Relaxed surfaces of Cd2Li6PbO6 (R-3)

Miller indices refer to the conventional cell with roughly a = 5.8 Å, c = 16.6 Å. A slab's termination, or an adsorbate's site, needn't be the most stable one. Unless it was free, the lattice is the bulk crystal's, which may come from another functional.

A (2-1-13) slab (8 Cd, 24 Li, 24 O and 4 Pb atoms), relaxed in r2SCAN:
60
Lattice="6.4792 0 0 2.601 9.7135 0 0 0 23.644" pbc="T T F"
Li 6.02 0.145 7.294
Li 6.894 3.317 7.432
Li 7.693 6.643 7.46
Pb 3.89 5.906 7.726
O 0.928 1.472 7.893
O 1.693 4.697 7.862
O 2.62 8.058 7.882
O 4.204 0.628 8.004
Cd 3.002 2.629 8.035
Cd 4.737 9.186 8.051
O 5.104 3.735 8.315
O 6.012 7.182 8.319
Li 5.632 1.927 8.764
Li 6.489 5.157 8.813
Li 7.394 8.506 8.758
Li 2.103 4.632 9.745
Li 1.188 1.41 9.833
Li 2.983 7.896 9.785
O 3.552 5.99 10.134
O 2.587 2.83 10.366
O 4.266 9.226 10.428
Cd 4.716 3.926 10.549
Pb 3.831 0.701 10.594
Cd 5.605 7.2 10.552
O 6.889 5.112 10.683
O 6.069 1.888 10.822
O 7.793 8.268 10.812
Li 1.816 6.467 11.205
Li 0.931 3.222 11.261
Li 2.638 9.673 11.338
Li 3.841 5.942 12.306
Li 2.947 2.679 12.383
Li 4.663 9.148 12.439
O 4.288 4.014 12.822
O 5.166 7.347 12.832
O 3.468 0.789 12.961
Cd 5.641 1.975 13.095
Pb 6.526 5.201 13.05
Cd 7.353 8.415 13.092
O 2.213 6.389 13.216
O 1.291 3.072 13.278
O 2.928 9.625 13.51
Li 2.69 4.492 13.811
Li 1.775 1.27 13.899
Li 3.496 7.719 13.859
Li 3.869 0.744 14.831
Li 4.726 3.975 14.88
Li 5.565 7.109 14.886
O 5.253 2.166 15.329
O 6.946 8.433 15.325
Cd 0.876 3.272 15.609
O 6.154 5.274 15.64
Cd 1.742 6.429 15.593
O 2.185 1.205 15.782
O 2.95 4.429 15.751
O 3.86 7.557 15.762
Pb 9.068 9.709 15.918
Li 3.463 2.584 16.212
Li 5.266 8.972 16.184
Li 4.338 5.756 16.35

A (01-12) slab (12 Cd, 36 Li, 36 O and 6 Pb atoms), relaxed in r2SCAN:
90
Lattice="8.6998 0 0 0.9512 8.6476 0 0 0 27.3283" pbc="T T F"
Pb 8.645 0.379 7.347
Li 2.908 2.251 7.514
Li 5.758 8.417 7.656
Cd 3.522 5.426 7.932
O 2.364 3.84 8.034
O 7.634 8.311 8.03
O 4.925 6.825 8.139
O 8.111 2.358 8.167
Li 6.9 6.528 8.175
Li 0.573 4.02 8.295
O 3.893 1.155 8.503
Li 7.063 3.957 8.473
Li 3.738 8.252 8.691
Cd 6.056 1.664 8.951
O 8.095 5.383 8.998
O 1.888 8.416 9.333
O 5.626 3.796 9.632
Li 8.735 1.617 9.847
Li 5.031 5.732 9.937
Cd 3.519 3.141 10.071
Cd 8.511 7.414 10.054
Li 7.026 4.936 10.567
Li 1.933 0.657 10.699
O 3.335 5.432 10.908
O 7.166 1.148 10.955
O 1.459 2.384 10.975
O 6.239 6.672 11.068
Li 2.383 7.124 11.11
Pb 1.085 4.716 11.292
Pb 4.857 0.292 11.421
Li 6.084 2.908 11.36
Li 8.335 2.242 12.049
Li 4.496 6.466 12.042
O 9.347 7.116 12.191
O 3.532 8.289 12.213
O 7.367 3.959 12.334
O 4.435 2.739 12.391
Li 7.485 0.13 12.584
Li 3.627 4.453 12.62
Cd 2.334 2.03 13.018
Cd 7.145 6.252 13
Li 1.884 8.171 13.279
Li 5.698 3.83 13.447
O 1.868 4.33 13.547
O 6.64 8.633 13.575
O 8.787 1.293 13.754
O 4.86 5.597 13.782
Li 1.03 6.096 13.881
Li 4.844 1.755 14.049
Cd 8.282 3.674 14.328
Cd 4.394 7.896 14.31
Li 6.991 1.149 14.744
Li 3.101 5.473 14.708
O 2.293 7.187 14.937
O 8.06 5.967 14.994
O 3.196 1.637 15.115
O 6.081 2.81 15.138
Li 2.232 3.46 15.286
Li 7.093 7.684 15.279
Pb 0.92 0.987 15.907
Pb 5.643 5.21 16.036
Li 9.343 7.018 15.968
Li 4.345 2.802 16.218
O 0.489 3.254 16.26
O 7.311 0.13 16.373
O 3.393 4.494 16.421
O 5.269 7.542 16.353
Li 3.844 0.622 16.629
Li 8.402 4.99 16.761
Cd 6.916 2.512 17.274
Cd 3.209 6.785 17.258
Li 1.697 4.194 17.391
Li 6.693 8.309 17.481
O 1.102 6.13 17.697
O 4.84 1.51 17.996
O 7.332 4.543 18.33
Cd 9.372 8.262 18.377
Li 2.99 1.674 18.637
O 1.883 0.124 18.826
Li 8.364 5.969 18.855
Li 6.155 5.906 19.034
O 1.803 3.101 19.189
Li 8.527 3.398 19.153
O 7.316 7.568 19.161
O 7.794 1.615 19.299
O 4.364 6.086 19.295
Cd 3.206 4.5 19.396
Li 0.97 1.51 19.672
Li 3.82 7.675 19.814
Pb 5.831 0.9 19.981

A (01-12) slab (20 Cd, 60 Li, 60 O and 10 Pb atoms), relaxed in r2SCAN:
150
Lattice="8.6998 0 0 0.9512 8.6476 0 0 0 35.9338" pbc="T T F"
Pb 8.653 0.356 7.343
Li 2.92 2.191 7.53
Li 5.773 8.36 7.638
Cd 3.584 5.346 7.886
O 2.381 3.795 7.997
O 7.648 8.27 8.019
O 8.101 2.341 8.145
O 4.947 6.775 8.125
Li 6.929 6.485 8.208
Li 0.595 3.983 8.264
O 3.908 1.087 8.495
Li 7.09 3.932 8.51
Li 3.742 8.2 8.69
Cd 6.031 1.651 8.915
O 8.143 5.345 9.062
O 1.883 8.418 9.339
O 5.608 3.807 9.6
Li 8.727 1.618 9.827
Li 4.999 5.758 9.932
Cd 3.503 3.181 10.098
Cd 8.488 7.461 10.07
Li 6.976 4.959 10.581
Li 1.919 0.675 10.699
O 7.135 1.162 10.908
O 3.307 5.451 10.88
O 1.444 2.408 10.95
O 6.232 6.7 11.046
Li 2.364 7.129 11.075
Li 6.083 2.904 11.31
Pb 1.007 4.73 11.253
Pb 4.804 0.295 11.416
Li 8.299 2.272 12.01
Li 4.452 6.503 12.029
O 9.322 7.118 12.201
O 3.518 8.302 12.217
O 7.379 4.007 12.305
O 4.415 2.77 12.351
Li 7.473 0.169 12.553
Li 3.568 4.484 12.616
Cd 2.297 2.058 13.029
Cd 7.163 6.296 13
Li 1.881 8.167 13.23
Li 5.715 3.855 13.334
O 8.694 1.315 13.615
O 6.628 8.613 13.605
O 1.833 4.291 13.68
O 4.778 5.642 13.684
Li 1.017 6.086 13.93
Li 4.851 1.768 13.981
Cd 8.353 3.63 14.381
Cd 4.444 7.927 14.395
Li 6.972 1.138 14.699
Li 3.083 5.447 14.738
O 6.16 2.837 15.03
O 8.067 5.956 15.026
O 2.287 7.181 14.992
O 3.225 1.58 15.07
Li 7.058 7.71 15.437
Li 2.236 3.392 15.462
Pb 0.885 0.848 15.799
Pb 5.716 5.172 15.818
Li 4.45 2.658 16.125
Li 9.275 7.002 16.095
O 7.301 0.184 16.505
O 3.448 4.508 16.527
O 0.521 3.256 16.562
O 5.347 7.563 16.56
Li 3.543 0.638 16.878
Li 8.373 4.977 16.867
Cd 7.069 2.466 17.262
Cd 3.184 6.794 17.264
Li 1.82 4.319 17.573
Li 6.648 8.635 17.571
O 4.801 1.821 17.807
O 0.928 6.157 17.775
O 1.927 0.31 18.127
O 6.751 4.622 18.159
Li 1.031 2.143 18.363
Li 5.859 6.46 18.361
Cd 4.495 3.984 18.669
Cd 9.31 8.313 18.672
Li 3.185 1.493 19.055
Li 8.006 5.802 19.067
O 8.126 1.947 19.429
O 2.332 3.215 19.374
O 4.231 6.27 19.407
O 7.158 7.523 19.372
Li 7.104 3.777 19.839
Li 3.229 8.12 19.809
Pb 5.843 1.283 20.134
Pb 1.963 5.606 20.115
Li 0.621 3.068 20.497
Li 5.443 7.386 20.472
O 3.503 0.55 20.863
O 5.392 3.598 20.941
O 8.312 4.823 20.908
O 1.519 7.942 20.903
Li 8.455 0.992 21.234
Li 4.596 5.332 21.195
Cd 3.235 2.851 21.538
Cd 8.026 7.148 21.553
Li 1.877 0.363 21.953
Li 6.662 4.692 22.004
O 2.901 5.137 22.249
O 6.733 0.816 22.319
O 1.051 2.166 22.328
O 5.846 6.488 22.254
Li 1.964 6.923 22.6
Li 5.798 2.611 22.704
Cd 4.431 0.072 22.905
Cd 0.516 4.482 22.933
Li 4.111 6.294 23.318
Li 7.955 1.961 23.381
O 9 6.771 23.629
O 3.264 8.008 23.583
O 4.161 2.476 23.716
O 7.057 3.66 23.733
Li 3.227 4.276 23.904
Li 8.08 8.506 23.924
Pb 1.923 1.836 24.517
Li 1.596 7.874 24.624
Pb 6.672 6.048 24.681
Li 5.315 3.65 24.859
O 1.447 4.078 24.887
O 8.292 0.968 25.025
O 6.235 8.371 24.984
O 4.372 5.327 25.054
Li 4.809 1.456 25.235
Li 0.703 5.819 25.353
Cd 4.176 7.598 25.836
Cd 7.891 3.317 25.864
Li 2.68 5.021 26.002
Li 6.701 0.513 26.107
O 2.071 6.971 26.334
O 5.796 2.361 26.595
O 8.236 5.433 26.872
Cd 0.696 0.479 27.019
Li 3.937 2.579 27.243
O 2.82 1.043 27.439
Li 9.289 6.846 27.424
Li 0.75 4.294 27.726
Li 7.084 6.796 27.67
O 2.732 4.003 27.809
O 8.278 8.437 27.789
O 8.731 2.508 27.915
O 5.298 6.984 27.936
Cd 4.095 5.433 28.048
Li 1.906 2.418 28.296
Li 4.759 8.588 28.404
Pb 6.775 1.774 28.591

A (10-11) slab (12 Cd, 36 Li, 36 O and 6 Pb atoms), relaxed in r2SCAN with the first 36 atoms held:
90
Lattice="6.4792 0 0 -1.2772 10.3808 0 0 0 28.8584" pbc="T T F"
O 4.785 3.119 11.599
O 0.907 8.31 11.599
Pb 2.601 1.943 12.023
Pb 5.202 7.134 12.023
O 0.417 0.768 12.447
O 3.018 5.958 12.447
Li 1.682 4.575 12.648
Li 4.283 9.766 12.648
Li 5.26 1.678 13.035
Li 1.381 6.868 13.035
O 3.871 0.166 13.272
O -0.008 5.356 13.272
Cd 4.344 4.317 13.624
Cd 0.466 9.507 13.624
O 2.236 3.255 14.139
O 4.837 8.446 14.139
Li 0.797 1.743 14.229
Li 3.398 6.934 14.229
Li 0.527 4.087 14.629
Li 3.128 9.277 14.629
O 5.568 2.575 14.72
O 1.689 7.765 14.72
Cd 3.459 1.514 15.234
Cd -0.419 6.704 15.234
O 1.331 0.474 15.587
O 3.932 5.665 15.587
Li 2.543 4.152 15.824
Li 5.145 9.343 15.824
Li 6.122 1.255 16.211
Li 2.243 6.446 16.211
O 0.907 5.063 16.411
O 3.508 10.253 16.411
Pb 5.202 3.887 16.836
Pb 1.324 9.077 16.836
O 3.018 2.711 17.26
O -0.86 7.902 17.26
Pb 5.048 10.144 7.274
O 0.373 4.031 7.687
Cd 2.241 3.511 7.916
Li 1.757 7.715 7.879
O 3.2 9.079 7.871
Li 5.813 2.599 8.075
Li 5.302 4.809 8.195
O -0.029 8.793 8.405
Li 1.541 9.979 8.423
O 4.131 3.38 8.501
Cd 4.234 7.501 9.002
O 6.035 1.032 9.139
O 2.19 6.504 9.304
Li 0.801 5.079 9.394
Li 3.461 10.082 9.613
Li 4.251 1.966 9.738
O 5.527 5.917 9.732
Li 0.49 7.397 9.79
O 3.061 0.489 10.018
Cd 3.415 4.727 10.443
Cd -0.332 10.04 10.465
Li 0.001 2.295 10.794
O 1.32 3.816 10.829
O 3.954 8.849 10.921
Li 2.484 7.339 11.054
Li -0.336 4.49 11.472
Li 2.26 9.654 11.488
Li 1.665 1.366 17.371
Li 4.261 6.531 17.386
Li 1.44 3.681 17.804
O -0.029 2.172 17.938
O 2.605 7.205 18.03
Li 3.924 8.726 18.064
Cd 4.257 0.981 18.394
Cd 0.51 6.294 18.415
O 2.141 0.151 18.84
Li 3.435 3.624 19.069
O 4.877 5.104 19.126
Li -0.326 9.055 19.121
Li 0.464 0.939 19.245
Li 3.124 5.942 19.464
O 1.735 4.517 19.554
O 4.369 9.989 19.719
Cd -0.309 3.52 19.857
Li 2.384 1.042 20.435
O -0.206 7.641 20.358
O 3.954 2.227 20.453
Li 5.102 6.211 20.663
Li 4.591 8.422 20.783
Cd 1.684 7.509 20.942
O 0.725 1.942 20.988
Li 2.168 3.306 20.98
O 3.552 6.989 21.172
Pb 5.356 0.877 21.584

A (0001) slab (4 Cd, 12 Li, 12 O and 2 Pb atoms), relaxed in r2SCAN:
30
Lattice="5.8056 0 0 -2.9028 5.0278 0 0 0 24.1574" pbc="T T F"
Li 0.98 1.706 7.244
Li -1.915 3.326 7.244
Li 0.936 5.023 7.244
O 2.007 0.001 7.803
O 4.801 1.738 7.803
O 1.9 3.289 7.803
Pb 0 0 9.287
Cd 2.903 1.676 9.31
Cd 0 3.352 9.327
O 1.013 1.768 10.794
O -1.878 3.266 10.794
O 0.865 5.021 10.794
Li 1.93 0.024 11.403
Li 4.82 1.659 11.403
Li 1.959 3.345 11.403
Li 3.847 0.007 12.755
Li 0.986 1.693 12.755
Li 3.876 3.328 12.755
O 1.878 0.086 13.363
O 4.792 1.584 13.363
O 2.038 3.358 13.363
Cd 0 0 14.83
Cd 2.903 1.676 14.847
Pb 0 3.352 14.87
O 3.906 0.063 16.354
O 1.004 1.614 16.354
O 3.799 3.351 16.354
Li 1.915 0.026 16.914
Li 4.826 1.646 16.914
Li 1.967 3.356 16.914

A (11-20) slab (16 Cd, 48 Li, 48 O and 8 Pb atoms), relaxed in r2SCAN with the first 54 atoms held:
120
Lattice="6.4792 0 0 2.5543 17.211 0 0 0 26.0313" pbc="T T F"
O 1.27 0.775 10.986
O 2.547 9.381 10.986
Li 2.959 1.772 11.067
O 6.062 3.565 11.122
Li 1.22 4.649 11.1
O 4.244 6.574 11.133
Li 5.952 7.538 11.075
Li 4.236 10.377 11.067
O 7.339 12.171 11.122
Li 2.497 13.254 11.1
O 5.521 15.179 11.133
Li 7.23 16.143 11.075
O 4.295 0.737 12.007
O 7.391 6.335 11.995
Li 3.936 8.26 12.029
O 5.572 9.343 12.007
O 8.668 14.94 11.995
Li 5.213 16.865 12.029
Li 0.919 2.531 12.062
O 2.609 3.528 12.142
Li 5.682 5.371 12.054
Li 2.197 11.137 12.062
O 3.886 12.133 12.142
Li 6.959 13.976 12.054
Pb 0 0 13.016
Cd 4.736 2.863 13.016
Cd 3.02 5.743 13.016
Pb 1.277 8.606 13.016
Cd 6.013 11.468 13.016
Cd 4.298 14.348 13.016
O 5.148 5.078 13.889
O 6.425 13.683 13.889
Li 3.821 0.346 14.003
O 0.365 2.271 14.036
Li 2.074 3.235 13.978
Li 6.837 6.074 13.969
O 3.461 7.868 14.025
Li 5.098 8.951 14.003
O 1.643 10.876 14.036
Li 3.351 11.84 13.978
Li 8.114 14.68 13.969
O 4.738 16.474 14.025
O 3.513 2.032 14.898
Li 6.537 3.957 14.931
O 1.694 5.04 14.909
O 4.79 10.637 14.898
Li 7.814 12.562 14.931
O 2.971 13.646 14.909
Li 1.804 1.068 14.957
Li 4.798 6.834 14.965
O 6.487 7.83 15.045
Li 3.081 9.674 14.957
Li 6.075 15.439 14.965
O 7.764 16.436 15.045
Pb 0.246 0.168 7.119
Cd 3.336 5.896 7.357
Cd 6.25 11.651 7.387
Li 5.236 14.985 7.724
Li 6.497 3.866 7.834
O 1.656 4.828 7.944
Li 2.216 3.03 8.111
Li 2.915 9.601 8.086
O 4.575 10.632 8.085
O 6.486 13.705 8.089
O 0.543 2.04 8.154
O 5.233 5.241 8.161
Li 6.853 6.207 8.171
Li 5.161 8.853 8.228
Li 3.23 11.943 8.153
O 4.593 16.631 8.168
O 3.539 7.826 8.277
O 8.082 10.979 8.252
Li 7.992 14.762 8.442
Li 3.777 0.178 8.53
O 8.058 16.628 8.914
Li 1.83 1.084 9.218
O 3.537 1.972 9.194
O 2.968 13.681 9.18
Li 4.877 6.859 9.271
O 6.558 7.875 9.268
Li 7.849 12.596 9.251
Cd 5.693 1.534 10.015
Pb 4.095 4.227 9.984
Cd 7.097 10.004 10.042
Cd 2.225 7.363 10.052
Pb 5.167 13.1 10.057
Cd 3.487 15.818 10.08
Cd 5.531 1.242 15.979
Pb 3.661 4.379 16.048
Cd 2.064 7.071 16.016
Cd 6.824 9.998 15.951
Pb 5.144 12.717 15.974
Cd 3.214 15.813 15.989
O 1.199 0.731 16.764
Li 2.879 1.746 16.76
O 4.22 6.633 16.838
Li 5.926 7.522 16.814
Li 2.461 13.22 16.78
O 7.343 12.135 16.851
O 2.253 9.188 17.117
Li 3.98 8.428 17.502
Li 2.319 11.055 17.59
O 4.218 0.78 17.755
O 2.229 14.838 17.78
Li 5.15 16.963 17.803
Li 0.903 2.398 17.861
O 2.523 3.365 17.871
Li 5.541 5.575 17.92
O 7.213 6.566 17.878
O 5.718 9.186 17.864
O 3.825 12.112 17.942
Li 7.081 13.874 17.879
O 5.736 15.184 17.946
Li 7.396 16.215 17.945
O 6.1 3.777 18.087
Li 1.259 4.74 18.197
Li 5.074 10.831 18.308
Cd 4.061 14.165 18.644
Cd 4.42 2.709 18.674
Pb 7.511 8.437 18.912
